Relaxed crystal structures

Li2ZrSe2S (Immm), relaxed in HSE06:
{"group": "Immm", "cell": {"a": 3.802, "b": 5.186, "c": 11.906}, "sites": [["Li", "4i", 0, 0, 0.3576], ["Zr", "2a", 0, 0, 0], ["Se", "4j", 0.5, 0, 0.1585], ["S", "2d", 0.5, 0, 0.5]]}

NaZrAsS (R3m), relaxed in HSE06:
{"group": "R3m", "cell": {"a": 3.824, "c": 20.694}, "sites": [["Zr", "3a", 0, 0, 0], ["As", "3a", 0, 0, 0.7384], ["Na", "3a", 0, 0, 0.5015], ["S", "3a", 0, 0, 0.2598]]}

KZrAsS (R3m), relaxed in HSE06:
{"group": "R3m", "cell": {"a": 3.879, "c": 22.738}, "sites": [["Zr", "3a", 0, 0, 0], ["As", "3a", 0, 0, 0.731], ["K", "3a", 0, 0, 0.5019], ["S", "3a", 0, 0, 0.2675]]}

SrZrAs2 (R-3m), relaxed in HSE06:
{"group": "R-3m", "cell": {"a": 4.026, "c": 21.22}, "sites": [["Zr", "3a", 0, 0, 0], ["Sr", "3b", 0, 0, 0.5], ["As", "6c", 0, 0, 0.2626]]}

NaZrAsSe (R3m), relaxed in HSE06:
{"group": "R3m", "cell": {"a": 3.898, "c": 21.189}, "sites": [["Zr", "3a", 0, 0, 0], ["As", "3a", 0, 0, 0.7342], ["Na", "3a", 0, 0, 0.4937], ["Se", "3a", 0, 0, 0.2551]]}

LiZrAsS (R3m), relaxed in HSE06:
{"group": "R3m", "cell": {"a": 3.77, "c": 18.954}, "sites": [["Zr", "3a", 0, 0, 0], ["As", "3a", 0, 0, 0.7469], ["Li", "3a", 0, 0, 0.4966], ["S", "3a", 0, 0, 0.2526]]}

LiZrAsS (P3m1), relaxed in HSE06:
{"group": "P3m1", "cell": {"a": 3.814, "c": 6.689}, "sites": [["Zr", "1a", 0, 0, 0], ["As", "1b", "1/3", "2/3", 0.2301], ["Li", "1c", "2/3", "1/3", 0.424], ["S", "1c", "2/3", "1/3", 0.7853]]}

Sr3ZrAs2S2 (R-3m), relaxed in HSE06:
{"group": "R-3m", "cell": {"a": 4.139, "c": 42.223}, "sites": [["Zr", "3a", 0, 0, 0], ["As", "6c", 0, 0, 0.368], ["Sr", "6c", 0, 0, 0.7491], ["S", "6c", 0, 0, 0.1245], ["Sr", "3b", 0, 0, 0.5]]}

ZrBeAs2 (P3m1), relaxed in HSE06:
{"group": "P3m1", "cell": {"a": 3.76, "c": 6.172}, "sites": [["Zr", "1a", 0, 0, 0], ["As", "1b", "1/3", "2/3", 0.2819], ["Be", "1c", "2/3", "1/3", 0.3873], ["As", "1c", "2/3", "1/3", 0.7463]]}

RbZrAsS (R3m), relaxed in HSE06:
{"group": "R3m", "cell": {"a": 3.899, "c": 23.667}, "sites": [["Zr", "3a", 0, 0, 0], ["As", "3a", 0, 0, 0.7281], ["Rb", "3a", 0, 0, 0.5016], ["S", "3a", 0, 0, 0.2705]]}

CsZrAsS (R3m), relaxed in HSE06:
{"group": "R3m", "cell": {"a": 3.92, "c": 24.706}, "sites": [["Zr", "3a", 0, 0, 0], ["As", "3a", 0, 0, 0.7253], ["Cs", "3a", 0, 0, 0.5009], ["S", "3a", 0, 0, 0.2736]]}
